Relaxed surfaces of AlNSi2C2 (Pmn21)

Miller indices refer to the conventional cell with roughly a = 3.1 Å, b = 18.5 Å, c = 4.4 Å. A slab's termination, or an adsorbate's site, needn't be the most stable one. Unless it was free, the lattice is the bulk crystal's, which may come from another functional.

A (010) slab (4 Al, 8 C, 4 N and 8 Si atoms), relaxed in r2SCAN with the first 12 atoms held:
24
Lattice="3.0828 0 0 0 4.3673 0 0 0 30.8578" pbc="T T F"
C 0 1.149 11.621
Si 1.541 2.192 11.612
Si 0 0.054 13.14
C 1.541 3.329 13.121
C 0 1.142 14.682
Si 1.541 2.234 14.671
Si 0 0.051 16.218
C 1.541 3.327 16.21
C 0 1.144 17.758
Si 1.541 2.235 17.751
Si 0 0.05 19.297
C 1.541 3.326 19.286
N 1.541 3.204 7.004
Al 0 4.072 7.164
N 0 0.995 8.492
Al 1.541 2.066 8.476
N 1.541 3.163 10.083
Al 0 4.298 10.085
C 0 1.134 20.845
Si 1.541 2.229 20.819
Si 0 0.007 22.398
C 1.541 3.344 22.363
Al 1.541 1.936 23.692
N 0 1.023 23.841

A (010) slab (4 Al, 8 C, 4 N and 8 Si atoms), relaxed in r2SCAN:
24
Lattice="3.0828 0 0 0 4.3673 0 0 0 30.9037" pbc="T T F"
N 0 1.039 6.977
Al 1.541 1.902 7.181
N 1.541 3.197 8.547
Al 0 4.309 8.491
C 0 1.155 10.083
Si 1.541 2.203 10.089
Si 0 0.067 11.603
C 1.541 3.342 11.59
C 0 1.153 13.149
Si 1.541 2.245 13.14
Si 0 0.063 14.685
C 1.541 3.339 14.678
C 0 1.155 16.226
Si 1.541 2.246 16.219
Si 0 0.061 17.764
C 1.541 3.337 17.754
C 0 1.159 19.314
Si 1.541 2.251 19.3
Si 0 0.019 20.815
C 1.541 3.338 20.821
N 0 1.013 22.357
Al 1.541 2.125 22.413
Al 0 4.085 23.722
N 1.541 3.222 23.927

A (100) slab (16 Al, 32 C, 16 N and 32 Si atoms), relaxed in r2SCAN:
96
Lattice="4.3673 0 0 0 18.4842 0 0 0 24.7096" pbc="T T F"
C 3.307 14.585 6.916
N 3.089 2.378 7.028
C 3.284 5.376 6.974
C 3.278 8.45 6.982
C 3.28 11.516 6.969
N 3.082 17.744 6.979
Al 2.269 16.142 7.085
Al 2.228 0.796 7.16
Si 2.428 6.923 7.218
Si 2.43 9.993 7.211
Si 2.449 13.073 7.174
Si 2.38 3.89 7.25
Si 0.04 11.551 8.433
Si 4.353 14.62 8.407
Al 4.235 17.692 8.432
N 0.944 0.757 8.497
Al 4.29 2.317 8.489
C 1.091 3.879 8.525
Si 0.028 5.398 8.473
C 1.097 6.931 8.494
Si 0.033 8.469 8.453
C 1.101 10.005 8.487
C 1.11 13.102 8.459
N 0.959 16.142 8.461
C 3.32 8.463 10.045
C 3.321 11.542 10.029
Si 2.232 13.089 10.029
C 3.327 14.608 10.014
Al 2.101 16.153 10.021
N 3.154 17.735 10.03
Al 2.052 0.772 10.063
N 3.149 2.342 10.06
Si 2.179 3.867 10.087
C 3.316 5.376 10.058
Si 2.224 6.928 10.072
Si 2.23 10.009 10.054
N 0.961 0.749 11.592
Al 4.282 2.324 11.603
C 1.126 3.877 11.607
Si 0.034 5.396 11.603
C 1.122 6.938 11.595
Si 0.034 8.476 11.585
C 1.126 10.016 11.58
Si 0.033 11.557 11.566
C 1.128 13.107 11.564
Si 4.357 14.618 11.552
N 0.969 16.141 11.566
Al 4.234 17.7 11.568
Al 2.05 0.785 13.141
N 3.152 2.343 13.144
C 3.311 5.377 13.146
Si 2.217 6.927 13.144
C 3.309 8.468 13.129
Si 2.218 10.009 13.125
C 3.306 11.546 13.115
Si 2.217 13.088 13.107
C 3.31 14.607 13.103
Al 2.098 16.16 13.107
N 3.145 17.735 13.117
Si 2.173 3.866 13.158
Si 0.04 11.556 14.638
Si 4.363 14.617 14.623
N 0.966 16.142 14.65
Al 4.235 17.712 14.646
N 0.97 0.749 14.679
Al 4.285 2.331 14.688
C 1.144 3.877 14.696
Si 0.048 5.395 14.681
C 1.138 6.942 14.68
Si 0.046 8.476 14.656
C 1.137 10.021 14.664
C 1.133 13.109 14.652
N 3.143 2.342 16.249
C 3.285 8.48 16.223
C 3.281 11.554 16.215
Si 2.211 13.087 16.236
C 3.274 14.605 16.185
Al 2.106 16.167 16.22
N 3.128 17.728 16.213
Al 2.051 0.792 16.278
Si 2.169 3.864 16.302
C 3.294 5.382 16.251
Si 2.223 6.933 16.277
Si 2.217 10.015 16.256
Si 0.265 5.411 17.535
Si 0.246 8.491 17.499
Si 0.244 11.561 17.492
Si 0.196 14.594 17.46
Al 0.044 17.688 17.55
Al 0.085 2.343 17.625
N 0.899 0.74 17.731
C 1.097 6.968 17.74
C 1.095 10.034 17.728
C 1.1 13.108 17.735
N 0.905 16.106 17.682
C 1.123 3.899 17.793

A (162) slab (28 Al, 56 C, 28 N and 56 Si atoms), relaxed in r2SCAN with the first 72 atoms held:
168
Lattice="7.5556 0 0 -0.0177 21.3535 0 0 0 23.3197" pbc="T T F"
N 3.084 1.14 10.049
N 0.553 18.922 10.045
Al 4.971 1.169 10.063
Al 2.479 2.934 10.099
N 0.566 2.964 10.078
Si 5.027 17.108 10.132
Al 2.465 18.918 10.081
N 5.586 20.748 10.069
Al 7.473 20.722 10.051
Si 0.001 4.685 10.151
C 5.695 4.673 10.19
C 3.173 6.418 10.167
Si 5.062 6.435 10.177
C 0.651 8.217 10.175
Si 2.54 8.208 10.17
Si 0.021 9.992 10.174
C 5.688 9.985 10.17
C 3.168 11.772 10.174
Si 5.056 11.765 10.17
C 0.647 13.541 10.167
Si 2.536 13.551 10.172
Si 0.018 15.321 10.17
C 5.684 15.338 10.18
C 3.166 17.081 10.162
N 0.568 0.248 11.592
Al 2.455 0.277 11.605
Al 7.519 2.042 11.642
N 5.606 2.072 11.621
N 5.593 18.029 11.587
Al 7.505 18.026 11.624
Al 4.958 19.83 11.593
N 3.071 19.856 11.611
C 3.18 3.78 11.732
Si 5.041 3.792 11.694
C 0.658 5.526 11.71
Si 2.547 5.543 11.72
Si 0.025 7.316 11.712
C 5.691 7.325 11.718
C 3.172 9.093 11.713
Si 5.061 9.1 11.716
C 0.652 10.88 11.717
Si 2.541 10.873 11.713
C 5.687 12.649 11.709
Si 0.02 12.658 11.715
C 3.169 14.445 11.722
Si 5.058 14.429 11.713
C 0.651 16.188 11.704
Si 2.512 16.216 11.675
N 3.077 17.137 13.13
Al 2.442 18.938 13.136
N 5.591 20.709 13.134
Al 7.478 20.738 13.148
Al 5.003 1.15 13.184
N 3.09 1.179 13.163
Si 2.525 2.9 13.236
Si -0.004 15.324 13.217
C 5.691 15.296 13.247
Al 4.99 17.134 13.166
N 0.555 18.964 13.154
C 0.664 2.888 13.275
C 5.698 4.634 13.252
Si 0.031 4.65 13.262
C 3.176 6.433 13.26
Si 5.065 6.424 13.255
C 0.657 8.201 13.255
Si 2.545 8.208 13.259
Si 0.025 9.981 13.255
C 5.692 9.988 13.259
C 3.171 11.757 13.252
Si 5.06 11.766 13.257
Si 2.542 13.536 13.255
C 0.653 13.553 13.265
N 3.121 1.248 7.005
N 0.563 2.99 6.985
C 0.669 18.867 7.032
N 5.642 20.785 6.997
Al 4.878 1.011 7.145
Al 2.329 2.831 7.144
N 5.619 4.832 7.053
C 3.156 6.468 7.086
C 0.655 8.242 7.093
C 5.706 10.028 7.099
C 3.192 11.798 7.097
C 0.68 13.583 7.104
C 5.716 15.336 7.086
C 3.222 17.145 7.104
Al 7.418 4.617 7.178
Al 7.401 20.555 7.16
Si 4.9 6.32 7.323
Si 2.4 8.064 7.328
Si 7.451 9.832 7.331
Si 4.938 11.614 7.331
Si 2.424 13.383 7.329
Si 7.464 15.166 7.336
Si 4.963 16.924 7.332
Si 2.381 18.688 7.296
Al 2.453 0.272 8.44
N 0.583 0.296 8.513
N 5.611 2.062 8.499
Al 7.487 2.053 8.459
Al 4.987 3.814 8.526
N 3.085 3.877 8.527
Si 0.016 18.023 8.515
N 3.09 19.832 8.456
Al 5 19.834 8.458
C 0.662 5.596 8.65
Si 2.507 5.568 8.578
Si 0.031 7.337 8.593
C 5.702 7.353 8.607
C 3.186 9.13 8.607
Si 5.062 9.121 8.578
C 0.671 10.906 8.607
Si 2.546 10.897 8.579
Si 0.031 12.67 8.577
C 5.711 12.688 8.613
C 3.193 14.462 8.602
Si 5.068 14.451 8.578
Si 2.553 16.226 8.58
C 0.676 16.258 8.614
C 5.716 18.007 8.595
N 0.576 0.311 14.72
N 0.571 16.263 14.688
N 5.608 18.078 14.718
Al 7.487 18.054 14.732
N 3.082 19.838 14.676
Al 4.956 19.826 14.719
Al 2.478 0.247 14.772
Si 0.017 2.014 14.82
C 5.714 2.03 14.843
C 3.196 3.769 14.819
C 0.683 5.565 14.831
C 5.723 7.342 14.811
C 3.205 9.118 14.812
C 0.686 10.896 14.806
C 5.731 12.698 14.837
C 3.208 14.432 14.809
Si 5.058 14.455 14.811
Al 2.467 16.249 14.778
Si 5.072 3.777 14.863
Si 2.557 5.544 14.854
Si 0.042 7.327 14.859
Si 5.08 9.104 14.851
Si 2.563 10.878 14.853
Si 0.058 12.67 14.877
Al 4.858 16.988 16.036
Si 4.889 0.961 16.056
Si 2.426 2.701 16.116
Si 7.464 4.474 16.104
Si 4.955 6.273 16.099
Si 2.436 8.04 16.095
Si 7.481 9.823 16.093
Si 4.962 11.585 16.091
Si 2.435 13.35 16.084
Al 7.442 15.181 16.091
Al 2.345 18.833 16.067
Al 7.393 20.616 16.093
N 5.657 15.395 16.184
N 3.112 17.243 16.219
N 0.573 19.005 16.203
N 5.606 20.801 16.199
C 0.668 2.872 16.326
C 5.723 4.693 16.334
C 3.208 6.457 16.326
C 0.693 8.239 16.329
C 5.735 10.004 16.323
C 3.222 11.769 16.328
C 3.17 1.117 16.389
C 0.713 13.527 16.363
